Relaxed structures from a DFT study of Al on Si's site at the Si core of the basal 90° Shockley partial in SiC (P63mc)

They can include metastable forms and reference structures, such as a clean host or a free molecule. Learned potentials proposed many of the starting structures, and made any amorphous part.

The defect in the dipole's cell (AlC448Si447, charge +3), relaxed in r2SCAN:
896
Lattice="19.5527 -20.1928 -1.5565 17.7566 20.1928 1.5522 0 0 12.3107" pbc="T T T"
Si 8.973 -2.383 -0.185
C 8.888 -5.499 -0.064
C 17.57 -17.964 -0.007
Si 19.37 -17.339 -0.004
C 19.45 -15.449 -0.008
Si 15.943 -14.785 -0.006
Si 21.243 -14.824 -0.009
C 15.968 -12.901 -0.009
C 21.28 -12.923 -0.012
Si 14.208 -12.263 -0.011
Si 19.512 -12.287 -0.011
Si 24.851 -12.318 -0.019
C 14.204 -10.395 -0.014
C 19.519 -10.396 -0.011
C 24.863 -10.404 -0.014
Si 12.43 -9.778 -0.016
Si 17.742 -9.763 -0.011
Si 23.082 -9.763 -0.012
Si 28.432 -9.775 -0.017
C 12.411 -7.909 -0.021
C 17.72 -7.871 -0.011
C 23.075 -7.849 -0.009
C 28.44 -7.842 -0.011
Si 8.881 -7.345 -0.037
Si 14.171 -7.276 -0.013
Si 19.488 -7.243 -0.009
Si 24.856 -7.214 -0.009
Si 30.234 -7.226 -0.014
C 14.131 -5.401 -0.009
C 19.438 -5.351 -0.008
C 24.83 -5.295 -0.004
C 30.259 -5.303 -0.014
Si 10.643 -4.882 -0.02
Si 5.405 -4.809 -0.021
Si 15.875 -4.745 -0.006
Si 21.2 -4.714 -0.009
Si 32.082 -4.709 -0.005
Si 26.618 -4.642 0.025
C 10.652 -3.052 -0.009
C 5.485 -2.924 -0.018
C 15.779 -2.854 0.001
C 21.092 -2.814 -0.011
C 32.161 -2.796 -0.004
Si 13.99 -2.252 0.004
Si 3.784 -2.237 0.013
Si 19.267 -2.201 -0.005
Si 30.382 -2.161 -0.006
Si 24.661 -2.139 0.011
C 13.792 -0.364 0.028
C 19.068 -0.314 -0.002
C 30.668 -0.254 -0.006
C 35.984 -0.303 0.002
C 26.577 -2.696 0.073
C 4.046 -0.345 0.074
Si 5.929 0.243 0.125
Si 11.993 0.23 0.072
Si 27.216 0.561 0.374
Si 9.406 0.205 1.203
C 8.069 -3.024 1.362
Si 25.102 0.54 1.413
C 8.968 2.095 1.414
C 20.223 -17.98 1.538
C 22.115 -15.467 1.531
C 16.804 -15.429 1.53
Si 23.918 -14.855 1.523
Si 18.587 -14.804 1.53
C 13.325 -12.874 1.528
C 18.621 -12.911 1.528
C 23.95 -12.943 1.522
Si 16.859 -12.274 1.528
Si 22.177 -12.299 1.526
C 11.549 -10.4 1.523
C 16.859 -10.394 1.527
C 22.188 -10.398 1.527
C 27.538 -10.416 1.522
Si 9.772 -9.794 1.519
Si 15.085 -9.768 1.526
Si 20.407 -9.764 1.528
Si 25.759 -9.767 1.525
C 9.764 -7.935 1.509
C 15.063 -7.888 1.525
C 20.39 -7.863 1.529
C 25.76 -7.841 1.529
Si 11.529 -7.316 1.524
Si 16.824 -7.253 1.528
Si 22.165 -7.234 1.529
Si 27.547 -7.21 1.531
C 6.253 -5.452 1.516
C 11.509 -5.458 1.529
C 16.775 -5.368 1.532
C 22.12 -5.334 1.531
C 27.556 -5.283 1.539
Si 8.027 -4.872 1.456
Si 13.242 -4.782 1.529
Si 18.527 -4.727 1.532
Si 23.89 -4.69 1.531
Si 29.382 -4.681 1.537
C 2.879 -2.869 1.544
C 13.17 -2.893 1.542
C 18.42 -2.831 1.536
C 23.783 -2.787 1.529
C 29.452 -2.772 1.545
Si 6.369 -2.356 1.527
Si 11.396 -2.308 1.526
Si 16.613 -2.216 1.542
Si 21.943 -2.182 1.529
Si 33.114 -2.188 1.542
C 21.714 -0.295 1.522
C 33.346 -0.286 1.536
Si 19.904 0.33 1.536
Si 35.163 0.34 1.543
C 19.735 2.22 1.538
C 24.919 2.388 1.543
Si 5.18 2.794 1.546
Si 10.754 2.756 1.516
Si 16.158 2.822 1.545
Si 21.47 2.871 1.534
C 5.245 4.695 1.537
C 10.689 4.658 1.531
C 16.073 4.712 1.541
C 21.402 4.75 1.538
C 31.92 4.785 1.546
Si 7.055 5.302 1.509
Si 12.47 5.313 1.539
Si 17.839 5.357 1.54
Si 23.144 5.416 1.541
Si 28.425 5.479 1.544
C 7.075 7.225 1.527
C 12.445 7.224 1.54
C 17.801 7.251 1.541
C 23.12 7.288 1.54
C 28.426 7.333 1.539
Si 10.654 7.846 1.538
Si 16.013 7.869 1.542
Si 21.34 7.894 1.54
Si 26.65 7.934 1.54
C 10.658 9.767 1.542
C 16.007 9.765 1.544
C 21.328 9.768 1.54
C 26.643 9.786 1.534
Si 14.228 10.398 1.544
Si 19.556 10.399 1.542
Si 24.865 10.393 1.536
C 14.248 12.309 1.547
C 19.569 12.289 1.545
C 24.864 12.256 1.533
Si 16.038 12.927 1.547
Si 21.344 12.903 1.542
C 21.385 14.783 1.544
Si 27.662 -2.12 1.587
C 11.157 -0.419 1.593
C 1.33 -0.316 1.556
C 16.406 -0.33 1.561
Si 3.146 0.303 1.571
Si 14.576 0.286 1.585
Si 29.946 0.405 1.564
C 3.346 2.193 1.554
C 14.389 2.178 1.55
C 30.09 2.291 1.56
Si 31.866 2.909 1.555
Si 26.656 3.021 1.575
C 26.665 4.863 1.561
C 16.088 14.825 1.551
Si 17.888 15.449 1.551
C 17.991 17.348 1.558
Si 16.246 17.991 1.558
C 28.194 -0.248 1.715
C 6.74 -0.521 1.76
C 8.274 -0.525 2.472
Si 8.806 -2.354 2.906
Si 8.881 -7.331 3.043
C 8.876 -5.474 3.019
Si 10.616 -4.825 3.049
C 26.568 -2.712 3.046
Si 24.68 -2.133 3.035
C 24.401 -0.241 2.993
Si 22.559 0.364 3.038
Si 7.941 2.716 2.972
C 7.953 4.639 3.027
C 17.567 -17.963 3.074
Si 19.366 -17.338 3.075
C 19.447 -15.448 3.07
Si 15.955 -14.77 3.068
Si 21.241 -14.823 3.068
C 15.976 -12.891 3.068
C 21.279 -12.922 3.066
Si 14.212 -12.262 3.066
Si 19.511 -12.286 3.067
Si 24.853 -12.32 3.058
C 14.206 -10.396 3.065
C 19.518 -10.396 3.067
C 24.864 -10.406 3.063
Si 12.432 -9.783 3.062
Si 17.742 -9.763 3.067
Si 23.082 -9.765 3.066
Si 28.432 -9.775 3.063
C 12.418 -7.92 3.058
C 17.72 -7.872 3.068
C 23.074 -7.851 3.068
C 28.441 -7.842 3.071
Si 14.173 -7.277 3.062
Si 19.488 -7.243 3.068
Si 24.855 -7.216 3.067
Si 30.233 -7.223 3.077
C 14.134 -5.402 3.064
C 19.437 -5.351 3.071
C 24.829 -5.298 3.066
C 30.259 -5.297 3.088
Si 5.406 -4.814 3.065
Si 15.874 -4.744 3.071
Si 21.199 -4.713 3.069
Si 26.616 -4.651 3.06
Si 32.084 -4.707 3.079
C 5.49 -2.938 3.074
C 10.574 -2.933 3.056
C 15.775 -2.851 3.078
C 21.092 -2.814 3.072
C 32.169 -2.801 3.089
Si 3.779 -2.247 3.083
Si 13.981 -2.245 3.086
Si 19.269 -2.201 3.075
Si 30.403 -2.127 3.086
C 13.707 -0.364 3.14
C 3.963 -0.349 3.115
C 19.076 -0.314 3.078
C 35.988 -0.302 3.09
C 30.786 -0.243 3.069
Si 5.761 0.24 3.149
Si 0.5 0.322 3.102
Si 17.259 0.313 3.089
Si 32.556 0.371 3.087
C 6.064 2.13 3.07
C 11.666 2.12 3.087
C 17.081 2.204 3.082
C 22.361 2.247 3.075
C 32.709 2.259 3.084
C 27.535 2.383 3.111
Si 2.485 2.83 3.096
Si 13.456 2.782 3.09
Si 18.83 2.845 3.077
Si 24.064 2.946 3.08
Si 34.491 2.878 3.084
Si 29.288 3.021 3.083
C 13.38 4.68 3.08
C 18.748 4.73 3.079
C 24.033 4.808 3.089
C 29.301 4.861 3.077
Si 9.759 5.274 3.065
Si 15.158 5.334 3.081
Si 20.501 5.379 3.077
Si 25.776 5.471 3.087
Si 31.075 5.453 3.082
C 9.757 7.204 3.075
C 15.124 7.238 3.081
C 20.466 7.263 3.079
C 25.769 7.326 3.081
Si 7.977 7.853 3.069
Si 13.333 7.856 3.081
Si 18.682 7.881 3.08
Si 23.991 7.917 3.079
Si 29.313 7.938 3.078
C 13.332 9.765 3.083
C 18.672 9.766 3.081
C 23.981 9.776 3.076
Si 11.553 10.408 3.082
Si 16.897 10.399 3.083
Si 22.208 10.397 3.079
C 11.567 12.336 3.087
C 16.915 12.298 3.086
C 22.214 12.274 3.08
Si 13.365 12.941 3.087
Si 18.697 12.919 3.085
Si 23.987 12.875 3.072
C 13.407 14.848 3.092
C 18.747 14.81 3.089
Si 20.535 15.429 3.086
Si 15.22 15.461 3.092
C 15.319 17.364 3.097
Si 18.904 17.979 3.099
Si 11.823 0.221 3.188
Si 27.838 0.576 3.346
Si 8.338 0.214 4.294
C 8.054 -3.003 4.496
Si 29.972 0.57 4.536
C 8.795 2.081 4.503
C 20.218 -17.979 4.615
Si 22.034 -17.36 4.615
C 22.113 -15.466 4.606
C 16.8 -15.431 4.609
Si 23.917 -14.853 4.599
Si 18.585 -14.805 4.61
C 13.324 -12.876 4.606
C 18.62 -12.912 4.607
C 23.95 -12.942 4.598
Si 16.858 -12.274 4.607
Si 22.176 -12.3 4.603
C 11.549 -10.402 4.601
C 16.858 -10.394 4.607
C 22.188 -10.398 4.605
C 27.537 -10.417 4.599
Si 9.772 -9.796 4.595
Si 15.085 -9.766 4.604
Si 20.408 -9.763 4.606
Si 25.758 -9.767 4.602
C 9.765 -7.938 4.582
C 15.062 -7.886 4.604
C 20.392 -7.861 4.607
C 25.758 -7.84 4.606
Si 11.528 -7.314 4.588
Si 16.824 -7.253 4.606
Si 22.168 -7.231 4.606
Si 27.542 -7.203 4.607
C 6.254 -5.458 4.597
C 11.507 -5.453 4.581
C 16.774 -5.368 4.609
C 22.127 -5.327 4.608
C 27.531 -5.262 4.613
Si 8.018 -4.863 4.556
Si 13.248 -4.793 4.603
Si 18.527 -4.727 4.61
Si 23.902 -4.685 4.604
Si 29.333 -4.63 4.61
C 2.882 -2.864 4.625
C 13.183 -2.914 4.613
C 18.419 -2.833 4.614
C 23.821 -2.767 4.601
C 29.323 -2.633 4.61
Si 11.414 -2.361 4.626
Si 6.373 -2.297 4.61
Si 16.614 -2.217 4.617
Si 21.96 -2.186 4.605
Si 33.12 -2.179 4.62
Si 27.378 -2.121 4.624
C 16.419 -0.33 4.625
C 21.749 -0.295 4.595
C 26.842 -0.272 4.632
C 33.344 -0.281 4.632
Si 14.601 0.288 4.641
Si 19.909 0.332 4.611
Si 35.154 0.341 4.631
Si 25.112 0.409 4.56
C 3.36 2.188 4.639
C 14.405 2.181 4.623
C 19.734 2.22 4.618
C 24.969 2.294 4.607
C 30.15 2.409 4.615
Si 10.684 2.683 4.599
Si 5.2 2.78 4.63
Si 16.166 2.825 4.621
Si 21.465 2.872 4.609
Si 26.664 3.017 4.612
Si 31.905 2.957 4.617
C 10.656 4.617 4.611
C 5.252 4.685 4.617
C 16.077 4.713 4.619
C 21.4 4.751 4.617
C 31.942 4.819 4.619
C 26.664 4.855 4.623
Si 7.062 5.289 4.589
Si 12.453 5.292 4.616
Si 17.841 5.358 4.618
Si 23.139 5.424 4.617
Si 28.427 5.477 4.617
C 7.078 7.217 4.604
C 12.437 7.213 4.618
C 17.802 7.251 4.619
C 23.118 7.292 4.62
C 28.426 7.331 4.617
Si 10.652 7.846 4.615
Si 16.014 7.87 4.619
Si 21.338 7.896 4.618
Si 26.65 7.934 4.617
C 10.657 9.767 4.619
C 16.007 9.765 4.621
C 21.327 9.769 4.618
C 26.643 9.785 4.611
Si 14.229 10.4 4.622
Si 19.555 10.399 4.62
Si 24.866 10.395 4.613
C 14.248 12.31 4.626
C 19.568 12.288 4.623
C 24.865 12.261 4.61
Si 16.039 12.927 4.626
Si 21.343 12.902 4.62
C 16.089 14.825 4.63
C 21.384 14.782 4.623
Si 17.889 15.45 4.63
C 17.994 17.35 4.638
Si 16.248 17.992 4.639
C 6.59 -0.402 4.69
C 1.344 -0.317 4.651
Si 3.173 0.298 4.673
C 11.027 -0.532 4.836
C 9.483 -0.553 5.513
Si 8.973 -2.383 5.97
C 19.446 -15.45 6.149
Si 15.941 -14.785 6.145
Si 21.241 -14.825 6.147
C 15.967 -12.901 6.145
C 21.279 -12.923 6.144
Si 14.208 -12.261 6.144
Si 19.511 -12.287 6.145
Si 24.851 -12.318 6.136
C 14.204 -10.395 6.143
C 19.519 -10.396 6.145
C 24.863 -10.404 6.141
Si 12.429 -9.779 6.14
Si 17.742 -9.763 6.145
Si 23.081 -9.765 6.143
Si 28.432 -9.774 6.139
C 12.411 -7.91 6.135
C 17.72 -7.871 6.145
C 23.073 -7.852 6.145
C 28.439 -7.839 6.145
Si 8.881 -7.345 6.118
Si 14.171 -7.276 6.143
Si 19.489 -7.243 6.146
Si 24.852 -7.219 6.145
Si 30.23 -7.219 6.14
C 8.888 -5.499 6.091
C 14.131 -5.401 6.146
C 19.439 -5.35 6.148
C 24.824 -5.301 6.149
C 30.251 -5.288 6.139
Si 10.643 -4.882 6.136
Si 5.406 -4.809 6.135
Si 15.875 -4.746 6.149
Si 21.201 -4.714 6.146
Si 32.074 -4.698 6.147
C 10.652 -3.053 6.147
C 5.485 -2.924 6.138
C 21.097 -2.812 6.146
C 32.142 -2.782 6.146
Si 30.36 -2.124 6.139
C 24.377 -0.261 6.14
C 30.634 -0.216 6.13
Si 22.513 0.371 6.143
Si 32.495 0.384 6.144
Si 27.569 0.576 6.057
C 11.693 2.121 6.142
C 27.533 2.38 6.141
Si 7.952 2.72 6.092
Si 24.078 2.943 6.122
Si 29.297 3.012 6.146
C 7.956 4.642 6.126
Si 9.759 5.278 6.145
Si 7.977 7.854 6.147
C 17.56 -17.964 6.152
Si 19.366 -17.34 6.153
Si 26.611 -4.661 6.165
C 15.778 -2.855 6.156
C 26.553 -2.727 6.195
Si 13.989 -2.252 6.159
Si 3.785 -2.237 6.169
Si 19.269 -2.202 6.151
Si 24.672 -2.164 6.164
C 13.791 -0.365 6.183
C 4.047 -0.345 6.23
C 19.077 -0.314 6.155
C 35.98 -0.302 6.171
Si 11.993 0.23 6.227
Si 0.488 0.324 6.18
Si 17.248 0.313 6.167
C 6.095 2.139 6.186
C 17.079 2.204 6.163
C 22.369 2.25 6.151
C 32.69 2.263 6.162
Si 13.468 2.794 6.153
Si 18.829 2.844 6.158
Si 34.483 2.877 6.163
C 13.385 4.687 6.155
C 18.747 4.729 6.158
C 24.04 4.798 6.152
C 29.297 4.852 6.159
Si 15.161 5.338 6.156
Si 20.5 5.378 6.156
Si 25.782 5.466 6.157
Si 31.074 5.451 6.156
C 9.758 7.206 6.152
C 15.125 7.239 6.157
C 20.466 7.263 6.157
C 25.771 7.321 6.156
Si 13.334 7.855 6.156
Si 18.682 7.881 6.158
Si 23.992 7.915 6.156
Si 29.312 7.936 6.157
C 13.333 9.763 6.159
C 18.672 9.766 6.159
C 23.983 9.775 6.154
Si 11.554 10.405 6.16
Si 16.897 10.399 6.161
Si 22.209 10.396 6.156
C 11.571 12.328 6.165
C 16.915 12.299 6.164
C 22.215 12.273 6.157
Si 13.367 12.941 6.167
Si 18.698 12.919 6.163
Si 23.989 12.872 6.152
C 13.41 14.848 6.172
C 18.747 14.811 6.167
Si 20.535 15.432 6.165
Si 15.221 15.462 6.17
C 15.321 17.365 6.177
Si 18.906 17.98 6.181
Si 5.93 0.243 6.281
Si 9.406 0.205 7.358
C 8.069 -3.024 7.517
Si 8.027 -4.872 7.612
C 27.946 -0.26 7.595
C 8.968 2.095 7.569
C 20.221 -17.981 7.693
C 22.114 -15.468 7.687
C 16.794 -15.432 7.686
Si 23.918 -14.855 7.679
Si 18.582 -14.805 7.686
C 13.325 -12.877 7.683
C 18.618 -12.913 7.684
C 23.95 -12.943 7.677
Si 16.855 -12.277 7.683
Si 22.177 -12.3 7.682
C 11.549 -10.403 7.679
C 16.858 -10.397 7.683
C 22.188 -10.398 7.683
C 27.538 -10.415 7.677
Si 9.772 -9.797 7.675
Si 15.085 -9.769 7.682
Si 20.407 -9.764 7.684
Si 25.758 -9.767 7.68
C 9.764 -7.937 7.664
C 15.063 -7.889 7.68
C 20.391 -7.863 7.685
C 25.759 -7.84 7.684
Si 11.529 -7.317 7.68
Si 16.824 -7.254 7.684
Si 22.165 -7.235 7.685
Si 27.544 -7.208 7.687
C 6.254 -5.453 7.671
C 11.508 -5.459 7.684
C 16.774 -5.369 7.687
C 22.121 -5.334 7.686
C 27.548 -5.277 7.694
Si 13.241 -4.782 7.684
Si 18.527 -4.727 7.687
Si 23.892 -4.695 7.688
Si 29.368 -4.672 7.69
C 2.88 -2.869 7.699
C 13.169 -2.893 7.697
C 18.419 -2.832 7.69
C 23.793 -2.785 7.69
C 29.415 -2.751 7.691
Si 6.369 -2.356 7.682
Si 11.395 -2.308 7.681
Si 16.612 -2.216 7.697
Si 21.947 -2.19 7.69
Si 33.092 -2.183 7.694
Si 27.605 -2.143 7.68
C 11.157 -0.419 7.748
C 1.332 -0.317 7.714
C 16.404 -0.33 7.713
C 21.734 -0.294 7.69
C 33.292 -0.28 7.696
Si 3.147 0.302 7.727
Si 14.574 0.286 7.739
Si 19.901 0.332 7.696
Si 35.142 0.343 7.704
Si 24.899 0.542 7.662
Si 29.864 0.451 7.663
C 3.346 2.193 7.71
C 14.389 2.178 7.705
C 19.741 2.221 7.696
C 24.956 2.342 7.687
C 30.064 2.311 7.696
Si 5.18 2.794 7.702
Si 10.754 2.756 7.671
Si 16.157 2.823 7.701
Si 21.473 2.877 7.693
Si 31.857 2.915 7.693
Si 26.695 3.005 7.712
C 5.245 4.695 7.692
C 10.689 4.658 7.686
C 16.072 4.712 7.697
C 21.405 4.751 7.696
C 26.665 4.846 7.69
C 31.915 4.788 7.698
Si 7.055 5.302 7.664
Si 12.47 5.313 7.694
Si 17.838 5.357 7.696
Si 23.148 5.41 7.697
Si 28.428 5.475 7.699
C 7.075 7.225 7.682
C 12.444 7.224 7.696
C 17.8 7.251 7.696
C 23.123 7.282 7.696
C 28.426 7.329 7.696
Si 10.654 7.846 7.693
Si 16.012 7.869 7.697
Si 21.341 7.892 7.696
Si 26.651 7.93 7.695
C 10.657 9.768 7.697
C 16.006 9.765 7.699
C 21.329 9.766 7.695
C 26.644 9.783 7.689
Si 14.228 10.399 7.7
Si 19.556 10.398 7.698
Si 24.866 10.392 7.692
C 14.248 12.31 7.705
C 19.57 12.288 7.701
C 24.865 12.255 7.689
Si 16.038 12.928 7.704
Si 21.345 12.902 7.697
C 16.088 14.826 7.709
C 21.385 14.783 7.7
Si 17.887 15.45 7.708
C 17.99 17.349 7.717
Si 16.244 17.993 7.717
C 6.741 -0.521 7.915
C 8.274 -0.525 8.627
Si 8.806 -2.354 9.061
Si 7.942 2.716 9.128
C 17.558 -17.964 9.226
Si 19.364 -17.339 9.229
C 19.444 -15.449 9.225
Si 15.946 -14.78 9.227
Si 21.239 -14.824 9.224
C 15.97 -12.9 9.224
C 21.278 -12.923 9.221
Si 14.208 -12.266 9.224
Si 19.51 -12.287 9.223
Si 24.853 -12.32 9.214
C 14.206 -10.399 9.221
C 19.518 -10.396 9.223
C 24.865 -10.405 9.219
Si 12.432 -9.784 9.217
Si 17.741 -9.765 9.222
Si 23.083 -9.764 9.221
Si 28.431 -9.774 9.219
C 12.418 -7.92 9.213
C 17.719 -7.873 9.223
C 23.076 -7.849 9.223
C 28.438 -7.839 9.227
Si 8.881 -7.332 9.198
Si 14.173 -7.277 9.218
Si 19.488 -7.244 9.224
Si 24.857 -7.215 9.223
Si 30.231 -7.222 9.23
C 8.877 -5.475 9.174
C 14.134 -5.402 9.219
C 19.437 -5.352 9.226
C 24.834 -5.294 9.224
C 30.251 -5.295 9.239
Si 5.406 -4.815 9.22
Si 10.616 -4.826 9.204
Si 15.874 -4.744 9.226
Si 21.199 -4.716 9.226
Si 32.073 -4.703 9.233
Si 26.623 -4.643 9.227
C 5.49 -2.938 9.229
C 10.574 -2.933 9.212
C 15.774 -2.851 9.233
C 21.091 -2.817 9.226
C 32.139 -2.784 9.24
C 26.586 -2.682 9.221
Si 3.78 -2.247 9.238
Si 13.98 -2.245 9.241
Si 19.266 -2.203 9.23
Si 24.696 -2.167 9.211
Si 30.35 -2.16 9.247
C 19.066 -0.315 9.228
C 24.461 -0.263 9.215
C 35.981 -0.302 9.241
C 30.579 -0.241 9.233
Si 17.252 0.313 9.241
Si 22.523 0.375 9.232
Si 32.519 0.391 9.235
C 6.065 2.13 9.225
C 11.666 2.12 9.242
C 17.081 2.205 9.236
C 22.376 2.25 9.233
C 32.674 2.263 9.241
Si 13.456 2.782 9.245
Si 18.829 2.847 9.233
Si 34.48 2.879 9.239
Si 29.259 3.01 9.23
C 7.953 4.639 9.182
C 13.38 4.68 9.236
C 18.748 4.73 9.233
C 24.046 4.792 9.24
C 29.304 4.852 9.239
Si 9.759 5.274 9.22
Si 15.158 5.335 9.237
Si 20.5 5.379 9.234
Si 25.791 5.452 9.245
Si 31.069 5.45 9.236
C 9.757 7.204 9.23
C 15.123 7.238 9.236
C 20.466 7.263 9.234
C 25.774 7.311 9.234
Si 7.977 7.854 9.225
Si 13.333 7.856 9.237
Si 18.682 7.881 9.235
Si 23.995 7.911 9.233
Si 29.312 7.933 9.236
C 13.331 9.765 9.239
C 18.672 9.766 9.236
C 23.984 9.772 9.231
Si 11.552 10.41 9.237
Si 16.897 10.399 9.238
Si 22.21 10.395 9.234
C 11.565 12.34 9.24
C 16.916 12.299 9.241
C 22.215 12.273 9.235
Si 13.363 12.946 9.242
Si 18.698 12.919 9.24
Si 23.988 12.874 9.228
C 18.748 14.81 9.244
C 13.4 14.856 9.246
Si 20.535 15.429 9.241
Si 15.214 15.465 9.247
C 13.706 -0.364 9.295
C 3.965 -0.35 9.269
Si 5.763 0.24 9.304
Si 11.822 0.221 9.343
Si 0.498 0.322 9.255
Al 27.555 0.564 9.299
C 27.523 2.45 9.252
Si 2.485 2.83 9.252
Si 24.089 2.935 9.265
C 15.303 17.372 9.252
Si 18.904 17.979 9.255
Si 8.338 0.214 10.45
Si 9.772 -9.797 10.749
C 9.765 -7.939 10.736
Si 11.527 -7.314 10.743
C 11.507 -5.453 10.737
Si 8.018 -4.863 10.711
C 8.055 -3.003 10.651
C 21.713 -0.301 10.749
C 8.796 2.081 10.659
Si 7.062 5.289 10.744
C 20.219 -17.979 10.766
Si 22.035 -17.36 10.769
C 22.113 -15.466 10.761
C 16.798 -15.433 10.765
Si 23.917 -14.853 10.753
Si 18.584 -14.806 10.765
C 13.322 -12.883 10.763
C 18.619 -12.913 10.762
C 23.95 -12.942 10.753
Si 16.856 -12.277 10.763
Si 22.177 -12.299 10.759
C 11.55 -10.402 10.756
C 16.858 -10.396 10.761
C 22.189 -10.397 10.76
C 27.537 -10.417 10.754
Si 15.085 -9.767 10.759
Si 20.408 -9.764 10.761
Si 25.758 -9.767 10.758
C 15.062 -7.886 10.758
C 20.392 -7.862 10.762
C 25.758 -7.839 10.762
Si 16.823 -7.253 10.761
Si 22.168 -7.232 10.762
Si 27.541 -7.2 10.766
C 6.254 -5.459 10.752
C 16.773 -5.369 10.764
C 22.127 -5.329 10.764
C 27.532 -5.257 10.777
Si 13.248 -4.793 10.758
Si 18.526 -4.728 10.765
Si 23.902 -4.688 10.765
Si 29.337 -4.643 10.774
C 2.882 -2.864 10.779
C 13.184 -2.914 10.769
C 18.417 -2.833 10.768
C 23.819 -2.777 10.758
C 29.337 -2.671 10.784
Si 11.415 -2.361 10.782
Si 6.373 -2.297 10.765
Si 16.613 -2.216 10.772
Si 21.954 -2.188 10.761
Si 33.11 -2.186 10.772
Si 27.43 -2.094 10.826
C 6.59 -0.402 10.846
C 1.346 -0.317 10.802
C 16.416 -0.33 10.779
C 33.316 -0.282 10.768
Si 3.175 0.298 10.826
Si 14.599 0.288 10.796
Si 19.893 0.331 10.762
Si 35.15 0.341 10.775
Si 25.183 0.41 10.797
Si 30.121 0.55 10.799
C 3.36 2.187 10.793
C 14.404 2.181 10.778
C 19.734 2.22 10.77
C 24.983 2.288 10.786
C 30.082 2.353 10.787
Si 10.685 2.683 10.755
Si 5.2 2.78 10.785
Si 16.165 2.826 10.775
Si 21.467 2.874 10.775
Si 31.885 2.943 10.785
Si 26.685 3 10.81
C 10.656 4.617 10.766
C 5.252 4.684 10.772
C 16.077 4.714 10.774
C 21.402 4.752 10.77
C 26.667 4.848 10.794
C 31.92 4.801 10.779
Si 12.453 5.293 10.772
Si 17.841 5.359 10.773
Si 23.143 5.421 10.774
Si 28.428 5.465 10.784
C 7.078 7.217 10.76
C 12.436 7.213 10.773
C 17.802 7.252 10.774
C 23.12 7.29 10.77
C 28.428 7.324 10.776
Si 10.652 7.847 10.77
Si 16.013 7.87 10.774
Si 21.339 7.895 10.772
Si 26.652 7.926 10.774
C 10.657 9.768 10.774
C 16.007 9.765 10.776
C 21.328 9.768 10.773
C 26.643 9.78 10.766
Si 14.229 10.401 10.776
Si 19.556 10.399 10.775
Si 24.867 10.393 10.769
C 14.248 12.312 10.779
C 19.569 12.288 10.778
C 24.866 12.259 10.765
Si 16.038 12.929 10.78
Si 21.344 12.901 10.775
C 16.087 14.828 10.783
C 21.384 14.781 10.778
Si 17.887 15.451 10.784
C 17.99 17.351 10.791
Si 16.242 17.993 10.791
C 11.027 -0.532 10.992
C 27.091 -0.234 10.974
C 9.484 -0.553 11.668
Si 7.953 2.72 12.247
C 24.291 -0.268 12.261
Si 0.49 0.324 12.328
Si 17.245 0.313 12.322
Si 22.518 0.355 12.286
Si 32.542 0.378 12.319
C 6.095 2.139 12.341
C 11.693 2.121 12.298
C 17.077 2.204 12.316
C 22.363 2.245 12.302
C 32.687 2.258 12.318
Si 13.468 2.794 12.309
Si 18.828 2.844 12.313
Si 24.07 2.946 12.308
Si 34.485 2.877 12.321
C 7.957 4.642 12.282
C 13.385 4.687 12.311
C 18.747 4.729 12.311
C 24.035 4.807 12.305
C 29.294 4.828 12.324
Si 9.759 5.278 12.3
Si 15.161 5.338 12.311
Si 20.501 5.378 12.311
Si 31.063 5.44 12.323
Si 25.782 5.463 12.324
C 9.758 7.206 12.307
C 15.126 7.239 12.313
C 20.466 7.263 12.311
C 25.771 7.32 12.315
Si 7.977 7.854 12.302
Si 13.334 7.855 12.311
Si 18.682 7.881 12.313
Si 23.993 7.914 12.311
Si 29.312 7.936 12.313
C 13.333 9.763 12.313
C 18.672 9.766 12.314
C 23.982 9.775 12.308
Si 11.555 10.405 12.314
Si 16.897 10.399 12.315
Si 22.209 10.396 12.311
C 11.571 12.327 12.318
C 16.915 12.299 12.318
C 22.215 12.273 12.313
Si 13.366 12.941 12.319
Si 18.697 12.919 12.317
Si 23.989 12.872 12.307
C 13.408 14.849 12.322
C 18.747 14.811 12.321
Si 20.536 15.432 12.319
Si 15.219 15.462 12.324
C 15.314 17.368 12.328
Si 18.906 17.98 12.334
C 27.515 2.375 12.373
Si 29.253 2.972 12.358
